Relaxed structures from a DFT study of an O vacancy near the interface of Si2N2O on Si(001)

They can include metastable forms and reference structures, such as a clean host or a free molecule. Learned potentials proposed many of the starting structures, and made any amorphous part.

A periodic cell (H8N50O24Si161, charge +2), relaxed in r2SCAN:
243
Lattice="11.5491 0 0 0 11.5491 0 -0.0578 0.2343 28.0609" pbc="T T T"
O 7.352 7.539 0.107
N 11.35 0.261 0.186
N 3.623 3.386 0.217
Si 5.304 3.621 0.685
Si 6.547 11.498 0.679
Si 9.508 3.94 0.807
Si 1.412 0.349 0.884
Si 5.882 7.648 0.852
Si 1.378 7.773 0.913
Si 9.717 0.124 0.985
Si 10.495 7.82 1.004
Si 2.2 4.041 1.06
Si 1.923 9.815 2.043
Si 5.854 1.823 2.12
Si 5.691 5.643 2.065
Si 9.672 5.895 2.132
Si 5.961 9.65 2.105
Si 9.569 2.073 2.293
Si 1.977 5.968 2.341
Si 9.777 9.69 2.254
Si 1.758 2.123 2.383
Si 7.677 5.812 3.435
Si 3.918 9.755 3.378
Si 3.863 1.909 3.479
Si 7.66 1.983 3.606
Si 11.54 5.778 3.603
Si 3.921 5.875 3.603
Si 7.8 9.623 3.558
Si 0.12 9.759 3.612
Si 11.441 2.057 3.725
Si 3.878 3.874 4.863
Si 7.699 3.943 4.903
Si 7.709 7.702 4.904
Si 0.031 7.769 4.916
Si 3.921 7.85 4.867
Si 3.866 11.587 4.89
Si 7.723 11.573 4.922
Si 0.011 0.089 5.009
Si 11.523 3.954 5.059
Si 1.98 7.767 6.246
Si 1.967 0.069 6.297
Si 5.786 0.058 6.263
Si 1.976 3.89 6.271
Si 5.778 3.929 6.255
Si 9.576 3.93 6.331
Si 9.638 7.745 6.279
Si 5.799 7.797 6.286
Si 9.616 11.6 6.323
Si 5.785 2.004 7.619
Si 1.968 5.826 7.612
Si 5.761 5.842 7.635
Si 1.944 9.682 7.64
Si 1.954 1.991 7.656
Si 9.607 1.992 7.667
Si 9.616 5.842 7.682
Si 5.788 9.713 7.66
Si 9.612 9.674 7.668
Si 0.008 1.998 8.992
Si 3.876 2.018 9.002
Si 7.683 2.003 9.016
Si 0.036 5.794 8.975
Si 3.852 5.813 9.014
Si 7.677 5.825 9.021
Si 0.016 9.68 9
Si 3.861 9.71 9.018
Si 7.691 9.715 9.04
Si 0.024 7.719 10.31
Si 3.845 7.753 10.331
Si 7.669 7.762 10.349
Si 0.006 11.631 10.349
Si 3.855 0.114 10.366
Si 7.681 0.107 10.401
Si 0.012 3.896 10.391
Si 3.833 3.901 10.417
Si 7.679 3.901 10.412
Si 9.635 7.717 11.632
Si 1.93 0.16 11.718
Si 5.746 7.715 11.706
Si 1.932 7.754 11.687
Si 9.637 11.645 11.72
Si 5.749 0.12 11.772
Si 1.907 3.896 11.811
Si 5.75 3.876 11.793
Si 9.632 3.887 11.759
Si 9.633 9.646 12.94
Si 1.911 9.737 12.943
Si 5.705 9.668 12.985
Si 5.76 5.81 13.115
Si 1.929 5.868 13.107
Si 9.582 5.851 13.055
Si 9.664 1.976 13.169
Si 1.896 1.994 13.253
Si 5.728 2 13.25
Si 7.683 9.523 14.213
Si 3.773 9.691 14.339
Si 0.011 9.822 14.283
Si 11.502 5.987 14.391
Si 7.742 1.931 14.528
Si 3.853 5.801 14.507
Si 7.688 5.761 14.475
Si -0.026 2.04 14.691
Si 3.79 1.984 14.708
Si 7.646 11.358 15.584
Si 7.587 7.731 15.741
Si 3.769 7.799 15.721
Si 11.511 7.992 15.666
Si -0.007 4.186 15.85
Si 7.817 3.876 15.912
Si 3.791 11.438 15.904
Si 11.428 11.497 15.931
Si 3.8 4.003 16.078
Si 9.545 8.215 16.918
Si 5.836 10.682 16.897
Si 1.842 7.864 17.095
Si 5.636 8.163 17.078
Si 5.88 3.665 17.233
Si 9.353 11.11 17.177
Si 9.733 4.412 17.334
Si 1.792 4.646 17.339
Si 1.809 11.101 17.271
O 9.263 1.002 17.991
N 1.674 6.306 18.03
N 1.88 9.443 17.986
N 9.084 9.583 18.052
N 6.063 2.187 18.258
H 10.093 3.342 18.287
O 5.305 7.263 18.446
O 1.495 3.5 18.488
Si 9.752 6.576 18.483
N 1.915 0.654 18.607
N 6.287 4.692 18.623
Si 6.138 0.49 18.729
N 8.242 7.15 19.104
Si 1.713 2.202 19.429
Si 5.479 5.968 19.442
Si 8.83 1.453 19.481
Si 6.623 3.259 19.504
Si 8.281 8.844 19.498
N 11.005 7.052 19.645
N 4.841 11.194 19.594
Si 3.304 0.335 19.716
Si 1.099 6.559 19.694
Si 1.643 9.452 19.704
N 7.482 0.468 19.869
N 8.226 3.013 19.948
H 7.89 6.668 19.928
O 6.796 9.371 19.944
N 3.357 2.039 19.973
N 4.08 5.125 19.995
O 0.068 9.652 20.055
N 2.098 7.906 20.343
O 10.106 1.158 20.433
N 2.515 10.626 20.618
Si 4.096 3.403 20.671
Si 10.825 8.398 20.74
O 5.692 3.117 20.841
N 1.312 5.31 20.783
Si 5.487 9.993 20.757
N 0.784 2.489 20.931
O 6.238 6.452 20.859
N 9.21 8.803 20.955
Si 2.973 5.463 21.245
N 4.72 8.575 21.466
Si 7.468 0.333 21.59
Si 10.822 2.065 21.578
Si 8.413 3.275 21.666
O 10.025 3.497 21.768
Si 1.302 3.903 21.791
Si 3.061 8.119 21.822
N 3.023 3.87 21.875
N 6.001 11.125 21.982
H 7.674 4.455 22.092
Si 5.892 7.418 22.157
O 11.484 8.147 22.205
Si 2.395 10.766 22.295
N 8.675 10.979 22.359
N 8.011 1.779 22.471
N 3.035 6.569 22.52
Si 8.662 9.294 22.505
N 7.192 8.394 22.799
O 1.043 11.425 22.83
O 3.59 11.685 22.791
N 2.535 9.239 22.989
Si 5.124 0.314 23.225
N 10.724 1.431 23.202
N 5.133 2.033 23.34
Si 9.11 0.738 23.404
H 6.011 2.534 23.351
N 0.748 4.269 23.441
N 5.343 6.373 23.534
H 6.884 8.614 23.747
Si 11.044 8.045 23.766
Si 0.78 1.089 23.873
N 2.162 2.128 23.93
N 9.719 9.148 23.936
O 7.804 5.819 24.02
Si 3.73 5.964 24.002
N 10.425 6.48 23.959
Si 3.836 2.606 24.254
N 3.446 4.307 24.433
Si 11.254 5.095 24.447
Si 2.135 9.343 24.645
Si 1.845 3.671 24.657
Si 6.403 5.994 24.785
N 5.468 11.379 24.819
Si 9.133 5.905 24.882
N 0.835 8.179 24.851
N 8.533 11.623 24.925
H 1.675 10.663 24.953
N 9.832 4.343 25.093
H 5.395 10.417 25.118
Si 9.227 10.091 25.293
O 0.542 0.757 25.446
N 3.178 6.774 25.428
O 6.223 4.678 25.725
O 6.419 7.326 25.736
O 3.406 9.305 25.731
N 4.117 2.066 25.917
N 0.633 5.523 25.886
Si 1.481 6.969 25.889
Si 5.43 0.999 26.066
N 6.853 2.021 26.181
O 8.115 9.282 26.167
N 1.598 3.22 26.325
O 8.864 6.722 26.262
O 10.431 10.535 26.303
Si 8.244 1.029 26.385
N 9.776 1.781 26.403
Si 9.695 3.468 26.535
Si 10.976 0.527 26.557
Si 7.699 7.8 26.612
Si 3.522 7.958 26.645
Si 6.716 3.623 26.912
Si 2.948 2.439 27.088
Si 0.782 4.404 27.258
N 1.964 7.679 27.397
N 8.311 3.924 27.508
O 5.447 11.696 27.471
H 10.041 8.161 27.649
O 4.68 8.032 27.744
O 2.437 1.036 27.788
N 10.769 4.018 27.755
N 8.143 0.313 28.03

A periodic cell (H8N50O24Si161), relaxed in r2SCAN:
243
Lattice="11.5491 0 0 0 11.5491 0 -0.0578 0.2343 28.0609" pbc="T T T"
O 7.351 7.542 0.101
N 11.35 0.262 0.178
N 3.625 3.386 0.208
Si 5.306 3.627 0.688
Si 6.541 11.501 0.683
Si 9.509 3.941 0.81
Si 1.413 0.35 0.884
Si 5.881 7.651 0.854
Si 1.376 7.776 0.916
Si 9.714 0.124 0.986
Si 10.497 7.819 1
Si 2.202 4.038 1.063
Si 1.921 9.819 2.029
Si 5.854 1.825 2.104
Si 5.685 5.649 2.054
Si 9.671 5.896 2.123
Si 5.963 9.653 2.094
Si 9.774 9.692 2.243
Si 9.566 2.069 2.283
Si 1.975 5.968 2.333
Si 1.75 2.118 2.371
Si 7.674 5.816 3.43
Si 3.916 9.754 3.373
Si 3.859 1.915 3.471
Si 7.656 1.989 3.6
Si 11.539 5.776 3.598
Si 3.917 5.879 3.599
Si 7.799 9.621 3.555
Si 0.117 9.758 3.604
Si 11.434 2.063 3.72
Si 3.877 3.874 4.848
Si 3.859 0.042 4.874
Si 7.699 3.943 4.891
Si 7.704 7.705 4.897
Si 0.03 7.771 4.904
Si 3.922 7.853 4.858
Si 7.721 11.577 4.908
Si 0.006 0.09 4.994
Si 11.517 3.952 5.048
Si 5.772 3.937 6.244
Si 1.979 7.769 6.24
Si 1.96 0.071 6.287
Si 5.781 0.058 6.252
Si 9.613 0.053 6.315
Si 1.971 3.895 6.258
Si 9.572 3.938 6.326
Si 9.637 7.744 6.274
Si 5.795 7.799 6.285
Si 1.952 1.997 7.642
Si 5.784 2.008 7.604
Si 1.969 5.824 7.601
Si 5.759 5.842 7.63
Si 1.941 9.686 7.632
Si 9.604 1.996 7.656
Si 9.613 5.842 7.678
Si 5.784 9.719 7.654
Si 9.608 9.675 7.661
Si 0.005 2 8.984
Si 3.87 2.021 8.991
Si 7.679 2.005 9.007
Si 0.036 5.799 8.97
Si 3.846 5.817 9.009
Si 7.674 5.833 9.019
Si 0.013 9.681 8.997
Si 3.855 9.712 9.016
Si 7.686 9.718 9.037
Si 0.005 0.086 10.346
Si 0.024 7.72 10.311
Si 3.843 7.752 10.329
Si 7.664 7.764 10.349
Si 3.855 0.124 10.362
Si 7.679 0.114 10.397
Si 0.013 3.897 10.389
Si 3.835 3.904 10.413
Si 7.679 3.901 10.407
Si 9.632 7.726 11.629
Si 9.633 0.1 11.716
Si 1.927 0.16 11.717
Si 5.739 7.724 11.703
Si 1.932 7.757 11.689
Si 5.745 0.124 11.767
Si 1.909 3.897 11.811
Si 5.75 3.88 11.789
Si 9.629 3.892 11.757
Si 9.635 9.652 12.942
Si 1.913 9.739 12.952
Si 5.704 9.673 12.983
Si 5.759 5.815 13.114
Si 1.93 5.871 13.112
Si 9.586 5.857 13.055
Si 9.668 1.977 13.171
Si 1.898 1.994 13.257
Si 5.732 2.008 13.251
Si 7.675 9.536 14.201
Si 3.78 9.696 14.338
Si 0.006 9.823 14.28
Si 11.501 5.991 14.389
Si 7.744 1.935 14.525
Si 3.858 5.804 14.507
Si 7.688 5.772 14.47
Si -0.026 2.038 14.689
Si 3.796 1.983 14.705
Si 7.66 11.361 15.588
Si 7.596 7.745 15.734
Si 3.775 7.803 15.725
Si -0.025 7.996 15.67
Si 7.822 3.883 15.907
Si 0 4.189 15.851
Si 3.795 11.44 15.911
Si 11.436 11.492 15.941
Si 3.803 4.005 16.08
Si 9.549 8.219 16.913
Si 5.845 10.687 16.891
Si 1.848 7.869 17.086
Si 5.647 8.171 17.07
Si 5.887 3.672 17.222
Si 9.359 11.114 17.166
Si 9.736 4.416 17.327
Si 1.796 4.645 17.328
Si 1.82 11.104 17.261
O 9.272 1.007 17.994
N 1.679 6.305 18.03
N 1.893 9.447 17.99
N 9.092 9.588 18.059
N 6.064 2.192 18.258
H 10.084 3.347 18.288
O 5.312 7.271 18.447
O 1.497 3.505 18.493
Si 9.755 6.581 18.471
N 1.921 0.657 18.609
N 6.29 4.696 18.623
Si 6.141 0.491 18.719
N 8.248 7.153 19.109
Si 1.717 2.204 19.425
Si 5.485 5.975 19.436
Si 8.832 1.456 19.477
Si 6.622 3.263 19.499
Si 8.289 8.851 19.489
N 11.008 7.056 19.643
N 4.845 11.201 19.596
Si 3.307 0.339 19.712
Si 1.101 6.561 19.682
Si 1.65 9.455 19.697
N 7.483 0.473 19.869
H 7.904 6.674 19.936
N 3.359 2.043 19.978
N 8.225 3.015 19.95
N 4.085 5.132 19.996
O 6.803 9.374 19.954
O 0.077 9.657 20.064
N 2.101 7.908 20.343
O 10.104 1.164 20.437
N 2.522 10.628 20.619
Si 4.098 3.41 20.669
Si 10.83 8.4 20.736
O 5.694 3.125 20.84
N 1.313 5.317 20.782
Si 5.49 10 20.753
N 0.785 2.494 20.931
O 6.238 6.456 20.86
N 9.216 8.808 20.953
Si 2.974 5.471 21.24
N 4.721 8.582 21.468
Si 7.468 0.338 21.586
Si 10.823 2.071 21.578
Si 8.411 3.276 21.663
O 10.023 3.502 21.771
Si 1.305 3.909 21.787
Si 3.061 8.124 21.817
N 3.025 3.878 21.872
N 6.003 11.13 21.983
H 7.673 4.455 22.092
Si 5.894 7.424 22.153
O 11.485 8.145 22.203
Si 2.396 10.769 22.293
N 8.676 10.984 22.356
N 8.009 1.783 22.473
N 3.038 6.574 22.517
Si 8.665 9.297 22.499
N 7.196 8.396 22.798
O 1.044 11.431 22.827
O 3.59 11.683 22.8
N 2.532 9.241 22.986
Si 5.126 0.318 23.225
N 10.723 1.434 23.201
N 5.13 2.037 23.335
Si 9.109 0.741 23.405
H 6.009 2.536 23.354
N 0.75 4.273 23.438
N 5.345 6.376 23.53
Si 11.044 8.046 23.763
H 6.899 8.602 23.752
Si 0.78 1.094 23.872
N 2.161 2.134 23.926
N 9.721 9.151 23.93
O 7.806 5.82 24.014
Si 3.731 5.968 23.999
N 10.425 6.481 23.957
Si 3.835 2.608 24.255
N 3.447 4.311 24.43
Si 11.256 5.097 24.446
Si 2.132 9.343 24.642
Si 1.844 3.677 24.658
Si 6.405 5.995 24.782
N 0.835 8.177 24.848
N 5.471 11.385 24.817
Si 9.133 5.904 24.88
H 1.665 10.661 24.95
N 8.529 11.625 24.921
N 9.833 4.343 25.088
H 5.404 10.422 25.116
Si 9.227 10.095 25.288
O 0.541 0.759 25.441
N 3.18 6.781 25.422
O 6.225 4.679 25.717
O 6.424 7.328 25.728
O 3.405 9.309 25.723
N 4.115 2.066 25.912
N 0.639 5.521 25.881
Si 1.484 6.969 25.889
Si 5.431 1.003 26.067
N 6.852 2.026 26.174
O 8.115 9.28 26.154
N 1.598 3.22 26.321
O 8.863 6.722 26.257
O 10.436 10.537 26.287
Si 8.242 1.031 26.39
N 9.775 1.782 26.389
Si 9.695 3.468 26.534
Si 10.977 0.529 26.558
Si 7.701 7.802 26.611
Si 3.521 7.964 26.645
Si 6.714 3.627 26.914
Si 2.948 2.439 27.091
Si 0.785 4.402 27.262
N 1.966 7.681 27.392
N 8.312 3.926 27.501
O 5.446 11.694 27.464
H 10.046 8.164 27.643
N 10.768 4.022 27.747
O 4.687 8.04 27.731
O 2.433 1.03 27.774
N 8.14 0.313 28.018

A periodic cell (H8N50O24Si161, charge +1, net moment 1 μB), relaxed in r2SCAN:
243
Lattice="11.5491 0 0 0 11.5491 0 -0.0578 0.2343 28.0609" pbc="T T T"
O 7.351 7.54 0.106
N 11.349 0.26 0.184
N 3.623 3.384 0.215
Si 5.305 3.622 0.688
Si 6.543 11.498 0.684
Si 9.508 3.939 0.81
Si 1.412 0.348 0.886
Si 5.881 7.648 0.854
Si 1.377 7.772 0.916
Si 9.715 0.123 0.987
Si 10.496 7.817 1.005
Si 2.201 4.037 1.064
Si 1.921 9.815 2.038
Si 5.853 1.823 2.114
Si 5.687 5.645 2.061
Si 9.671 5.894 2.129
Si 5.961 9.65 2.101
Si 9.567 2.069 2.29
Si 1.976 5.966 2.338
Si 9.775 9.69 2.25
Si 1.753 2.118 2.379
Si 7.674 5.812 3.435
Si 3.916 9.753 3.377
Si 3.86 1.91 3.477
Si 7.657 1.984 3.605
Si 11.539 5.775 3.602
Si 3.918 5.876 3.603
Si 7.798 9.621 3.558
Si 0.117 9.756 3.61
Si 11.437 2.058 3.725
Si 3.877 3.872 4.857
Si 7.698 3.942 4.899
Si 7.705 7.702 4.902
Si 0.03 7.768 4.912
Si 3.921 7.85 4.864
Si 3.861 11.587 4.883
Si 7.721 11.573 4.917
Si 0.008 0.088 5.003
Si 11.519 3.951 5.056
Si 1.979 7.766 6.245
Si 1.963 0.068 6.294
Si 5.783 0.056 6.259
Si 1.973 3.891 6.267
Si 5.774 3.932 6.252
Si 9.573 3.932 6.331
Si 9.636 7.743 6.279
Si 5.796 7.796 6.287
Si 9.614 11.599 6.321
Si 5.783 2.004 7.613
Si 1.968 5.823 7.608
Si 5.759 5.84 7.635
Si 1.942 9.682 7.638
Si 1.952 1.992 7.651
Si 9.605 1.992 7.663
Si 9.614 5.84 7.682
Si 5.785 9.715 7.659
Si 9.609 9.673 7.667
Si 0.006 1.997 8.99
Si 3.872 2.018 8.998
Si 7.681 2.002 9.013
Si 0.035 5.794 8.974
Si 3.848 5.813 9.014
Si 7.674 5.827 9.021
Si 0.013 9.679 9
Si 3.857 9.709 9.019
Si 7.688 9.715 9.04
Si 0.023 7.718 10.312
Si 3.843 7.751 10.332
Si 0.004 11.632 10.35
Si 3.854 0.117 10.366
Si 7.679 0.109 10.401
Si 0.012 3.895 10.392
Si 3.834 3.901 10.416
Si 7.679 3.899 10.411
Si 7.666 7.762 10.351
Si 9.633 7.72 11.632
Si 9.635 0.097 11.719
Si 1.927 0.158 11.72
Si 5.741 7.718 11.706
Si 1.931 7.754 11.69
Si 5.746 0.121 11.771
Si 1.907 3.895 11.812
Si 5.75 3.877 11.793
Si 9.63 3.888 11.76
Si 9.633 9.647 12.942
Si 1.911 9.736 12.949
Si 5.704 9.669 12.985
Si 5.759 5.811 13.116
Si 1.929 5.868 13.111
Si 9.584 5.853 13.056
Si 9.666 1.975 13.172
Si 1.896 1.992 13.257
Si 5.729 2.002 13.253
Si 7.678 9.528 14.208
Si 3.776 9.692 14.34
Si 0.007 9.821 14.283
Si 11.501 5.987 14.392
Si 7.743 1.931 14.528
Si 3.855 5.801 14.509
Si 7.688 5.765 14.474
Si -0.026 2.038 14.692
Si 3.793 1.982 14.708
Si 7.653 11.358 15.588
Si 7.591 7.737 15.738
Si 3.771 7.799 15.724
Si -0.032 7.992 15.67
Si 7.819 3.878 15.911
Si -0.004 4.186 15.852
Si 3.793 11.437 15.909
Si 11.432 11.493 15.938
Si 3.802 4.003 16.081
Si 9.546 8.215 16.917
Si 5.841 10.683 16.895
Si 1.844 7.865 17.092
Si 5.641 8.166 17.075
Si 5.883 3.667 17.229
Si 9.356 11.111 17.173
Si 9.734 4.413 17.332
Si 1.794 4.644 17.335
Si 1.814 11.101 17.268
O 9.267 1.003 17.994
N 1.677 6.304 18.032
N 1.887 9.444 17.99
N 9.088 9.584 18.057
N 6.064 2.188 18.259
H 10.088 3.342 18.288
O 5.309 7.266 18.448
O 1.496 3.501 18.492
Si 9.753 6.577 18.478
N 1.918 0.654 18.61
N 6.289 4.693 18.625
Si 6.14 0.489 18.726
N 8.245 7.151 19.108
Si 1.715 2.202 19.429
Si 5.482 5.97 19.44
Si 8.831 1.453 19.48
Si 6.622 3.26 19.503
Si 8.285 8.847 19.495
N 11.006 7.053 19.645
N 4.843 11.196 19.597
Si 3.306 0.336 19.716
Si 1.1 6.558 19.689
Si 1.647 9.452 19.703
N 7.482 0.469 19.871
H 7.895 6.67 19.933
N 3.358 2.04 19.978
N 8.225 3.013 19.951
N 4.082 5.127 19.996
O 6.8 9.371 19.952
O 0.073 9.653 20.062
N 2.099 7.905 20.345
O 10.105 1.16 20.437
N 2.519 10.626 20.621
Si 4.097 3.406 20.671
Si 10.828 8.398 20.74
O 5.693 3.12 20.842
N 1.312 5.312 20.784
Si 5.488 9.996 20.757
N 0.784 2.49 20.932
O 6.237 6.453 20.86
N 9.213 8.805 20.955
Si 2.973 5.466 21.243
N 4.72 8.577 21.469
Si 7.468 0.335 21.59
Si 10.822 2.067 21.58
Si 8.412 3.275 21.666
O 10.024 3.498 21.771
Si 1.304 3.905 21.791
Si 3.061 8.12 21.822
N 3.024 3.873 21.875
N 6.002 11.126 21.985
H 7.675 4.455 22.093
Si 5.893 7.42 22.157
O 11.484 8.144 22.206
Si 2.395 10.766 22.296
N 8.675 10.981 22.359
N 8.01 1.78 22.474
N 3.036 6.57 22.52
Si 8.663 9.295 22.503
N 7.195 8.393 22.8
O 1.043 11.427 22.83
O 3.59 11.681 22.8
N 2.532 9.238 22.989
Si 5.125 0.314 23.228
N 10.723 1.431 23.203
N 5.131 2.033 23.34
Si 9.109 0.739 23.406
H 6.01 2.532 23.356
N 0.749 4.27 23.441
N 5.344 6.372 23.534
Si 11.044 8.044 23.766
H 6.896 8.6 23.754
Si 0.779 1.09 23.874
N 2.161 2.13 23.93
N 9.72 9.149 23.934
O 7.805 5.818 24.019
Si 3.73 5.965 24.002
N 10.425 6.479 23.96
Si 3.835 2.605 24.256
N 3.446 4.307 24.434
Si 11.254 5.094 24.448
Si 2.132 9.341 24.644
Si 1.844 3.673 24.659
Si 6.404 5.993 24.785
N 5.471 11.381 24.82
Si 9.133 5.903 24.884
N 0.834 8.176 24.851
N 8.531 11.623 24.925
H 1.667 10.66 24.952
N 9.832 4.341 25.093
H 5.407 10.418 25.119
Si 9.227 10.092 25.292
O 0.541 0.757 25.445
N 3.179 6.776 25.426
O 6.224 4.678 25.723
O 6.422 7.325 25.734
O 3.404 9.306 25.729
N 4.116 2.064 25.917
N 0.636 5.52 25.885
Si 1.482 6.967 25.891
Si 5.431 1 26.069
N 6.853 2.023 26.179
O 8.115 9.28 26.162
N 1.598 3.218 26.325
O 8.863 6.721 26.262
O 10.433 10.534 26.297
Si 8.243 1.028 26.389
N 9.775 1.78 26.398
Si 9.695 3.467 26.536
Si 10.976 0.526 26.559
Si 7.7 7.8 26.613
Si 3.521 7.961 26.647
Si 6.715 3.624 26.915
Si 2.948 2.437 27.092
Si 0.783 4.401 27.262
N 1.964 7.678 27.396
N 8.312 3.923 27.507
O 5.446 11.695 27.47
H 10.044 8.16 27.649
O 4.684 8.035 27.738
O 2.434 1.031 27.783
N 10.769 4.018 27.753
N 8.141 0.312 28.026

A periodic cell (H8N50O24Si161), relaxed in HSE06:
243
Lattice="11.5491 0 0 0 11.5491 0 -0.0578 0.2343 28.0609" pbc="T T T"
O 7.338 7.553 0.092
N 11.351 0.26 0.174
N 3.631 3.382 0.219
Si 5.309 3.628 0.698
Si 6.548 11.516 0.684
Si 9.519 3.943 0.818
Si 5.872 7.658 0.847
Si 1.412 0.349 0.883
Si 1.372 7.769 0.918
Si 9.719 0.13 0.98
Si 10.494 7.819 1.022
Si 2.209 4.032 1.067
Si 1.914 9.817 2.031
Si 5.86 1.831 2.114
Si 5.683 5.656 2.057
Si 9.672 5.895 2.138
Si 5.961 9.662 2.09
Si 9.774 9.702 2.25
Si 9.573 2.069 2.286
Si 1.974 5.966 2.336
Si 1.753 2.114 2.374
Si 7.671 5.818 3.436
Si 3.914 9.758 3.372
Si 3.862 1.915 3.473
Si 7.662 1.993 3.606
Si -0.008 5.776 3.605
Si 3.917 5.883 3.603
Si 7.796 9.626 3.556
Si 0.116 9.759 3.609
Si 11.439 2.064 3.726
Si 3.877 3.876 4.848
Si 3.858 0.043 4.876
Si 7.699 3.947 4.896
Si 7.702 7.709 4.899
Si 0.028 7.772 4.906
Si 3.92 7.859 4.859
Si 7.72 11.58 4.91
Si 0.008 0.092 4.998
Si 11.519 3.952 5.054
Si 5.771 3.938 6.247
Si 1.977 7.773 6.241
Si 1.961 0.073 6.29
Si 5.78 0.06 6.254
Si 9.613 0.055 6.316
Si 1.974 3.897 6.262
Si 9.573 3.941 6.33
Si 9.635 7.747 6.276
Si 5.793 7.802 6.287
Si 1.952 1.999 7.645
Si 5.782 2.01 7.606
Si 1.969 5.827 7.602
Si 5.757 5.844 7.631
Si 1.939 9.689 7.634
Si 9.603 1.998 7.658
Si 9.611 5.845 7.681
Si 5.782 9.721 7.656
Si 9.607 9.677 7.663
Si 0.004 2.002 8.986
Si 3.869 2.024 8.993
Si 7.678 2.007 9.008
Si 0.036 5.801 8.971
Si 3.845 5.82 9.01
Si 7.672 5.836 9.02
Si 0.011 9.684 8.998
Si 3.853 9.715 9.016
Si 7.685 9.72 9.038
Si 0.002 0.089 10.347
Si 0.023 7.722 10.311
Si 3.84 7.756 10.329
Si 3.852 0.126 10.363
Si 7.676 0.116 10.398
Si 0.011 3.9 10.39
Si 3.832 3.907 10.414
Si 7.677 3.904 10.408
Si 7.662 7.767 10.35
Si 9.63 7.728 11.628
Si 9.631 0.103 11.716
Si 1.924 0.162 11.718
Si 5.736 7.729 11.702
Si 1.929 7.759 11.689
Si 5.742 0.128 11.768
Si 1.906 3.899 11.812
Si 5.747 3.884 11.789
Si 9.627 3.894 11.758
Si 9.634 9.654 12.942
Si 1.911 9.741 12.952
Si 5.701 9.678 12.984
Si 5.754 5.821 13.11
Si 1.927 5.874 13.112
Si 9.584 5.861 13.055
Si 9.665 1.979 13.171
Si 1.894 1.995 13.257
Si 5.727 2.01 13.251
Si 7.673 9.541 14.199
Si 3.776 9.696 14.339
Si 0.004 9.826 14.28
Si 11.498 5.995 14.39
Si 7.739 1.94 14.523
Si 3.855 5.806 14.505
Si 7.682 5.78 14.464
Si -0.03 2.039 14.69
Si 3.791 1.983 14.704
Si 7.655 11.364 15.587
Si 3.768 7.805 15.726
Si 7.592 7.752 15.729
Si -0.03 8.001 15.672
Si -0.005 4.192 15.85
Si 7.812 3.893 15.9
Si 3.79 11.437 15.912
Si 11.434 11.491 15.943
Si 3.799 4.006 16.075
Si 9.541 8.229 16.913
Si 5.841 10.683 16.891
Si 1.842 7.868 17.091
Si 5.645 8.169 17.065
Si 5.883 3.669 17.223
Si 9.354 11.118 17.164
Si 9.723 4.431 17.314
Si 1.792 4.644 17.328
Si 1.819 11.1 17.269
O 9.27 1.002 18
N 1.676 6.304 18.031
N 1.891 9.445 17.995
N 9.09 9.594 18.054
N 6.063 2.19 18.256
H 10.049 3.36 18.277
O 5.319 7.259 18.434
O 1.502 3.495 18.483
Si 9.754 6.593 18.467
N 1.927 0.653 18.617
N 6.285 4.688 18.623
Si 6.14 0.491 18.72
N 8.25 7.165 19.105
Si 1.72 2.204 19.428
Si 5.483 5.97 19.432
Si 8.827 1.455 19.479
Si 6.618 3.257 19.499
Si 8.292 8.861 19.485
N 11.009 7.056 19.639
N 4.847 11.203 19.596
Si 3.308 0.337 19.716
Si 1.101 6.56 19.682
Si 1.655 9.452 19.703
N 7.477 0.477 19.872
N 8.222 3.014 19.947
H 7.893 6.687 19.925
N 3.357 2.041 19.984
N 4.085 5.127 19.994
O 6.808 9.385 19.954
O 0.086 9.652 20.074
N 2.104 7.903 20.343
O 10.1 1.169 20.437
N 2.534 10.621 20.626
Si 4.097 3.413 20.666
Si 10.832 8.397 20.734
O 5.691 3.123 20.838
N 1.318 5.316 20.782
Si 5.495 10.008 20.756
N 0.783 2.498 20.928
O 6.23 6.459 20.853
N 9.22 8.819 20.945
Si 2.976 5.473 21.236
N 4.726 8.589 21.468
Si 7.468 0.341 21.587
Si 10.821 2.074 21.575
Si 8.411 3.27 21.658
O 10.02 3.5 21.766
Si 1.309 3.908 21.791
Si 3.067 8.129 21.813
N 3.028 3.882 21.873
N 6.001 11.138 21.987
H 7.674 4.448 22.093
Si 5.892 7.425 22.149
O 11.471 8.131 22.204
Si 2.401 10.768 22.3
N 8.67 10.985 22.359
N 8.014 1.781 22.47
N 3.055 6.578 22.508
Si 8.665 9.298 22.493
N 7.199 8.392 22.788
O 1.057 11.446 22.824
O 3.594 11.673 22.823
N 2.525 9.236 22.986
Si 5.129 0.324 23.235
N 10.726 1.433 23.194
N 5.125 2.041 23.343
H 6 2.543 23.346
Si 9.112 0.743 23.4
N 0.747 4.275 23.437
N 5.351 6.38 23.533
H 6.908 8.587 23.745
Si 11.036 8.043 23.763
Si 0.782 1.104 23.869
N 2.157 2.151 23.93
N 9.718 9.154 23.925
O 7.808 5.812 24.023
Si 3.735 5.974 23.995
N 10.422 6.481 23.973
Si 3.828 2.614 24.258
N 3.445 4.32 24.431
Si 11.254 5.095 24.448
Si 2.119 9.334 24.64
Si 1.843 3.694 24.667
Si 6.41 6.004 24.787
N 0.826 8.168 24.846
N 5.484 11.399 24.825
Si 9.131 5.903 24.892
H 1.633 10.649 24.936
N 8.539 11.638 24.922
N 9.837 4.349 25.102
H 5.401 10.441 25.131
Si 9.229 10.104 25.283
O 0.539 0.76 25.434
N 3.177 6.795 25.412
O 6.233 4.703 25.742
O 6.432 7.347 25.715
O 3.381 9.316 25.733
N 4.118 2.077 25.914
N 0.662 5.501 25.869
Si 1.485 6.963 25.882
Si 5.441 1.023 26.068
N 6.862 2.042 26.18
O 8.127 9.286 26.153
N 1.606 3.217 26.327
O 8.857 6.727 26.262
O 10.436 10.543 26.282
Si 8.248 1.041 26.393
N 9.781 1.788 26.396
Si 9.701 3.473 26.545
Si 10.978 0.532 26.554
Si 7.701 7.812 26.607
Si 3.508 7.969 26.645
Si 6.724 3.638 26.925
Si 2.953 2.441 27.098
Si 0.793 4.397 27.264
N 1.956 7.67 27.391
N 8.322 3.928 27.514
O 5.456 11.719 27.467
O 4.675 8.036 27.728
H 10.037 8.153 27.667
O 2.435 1.035 27.782
N 10.776 4.03 27.753
N 8.145 0.324 28.02
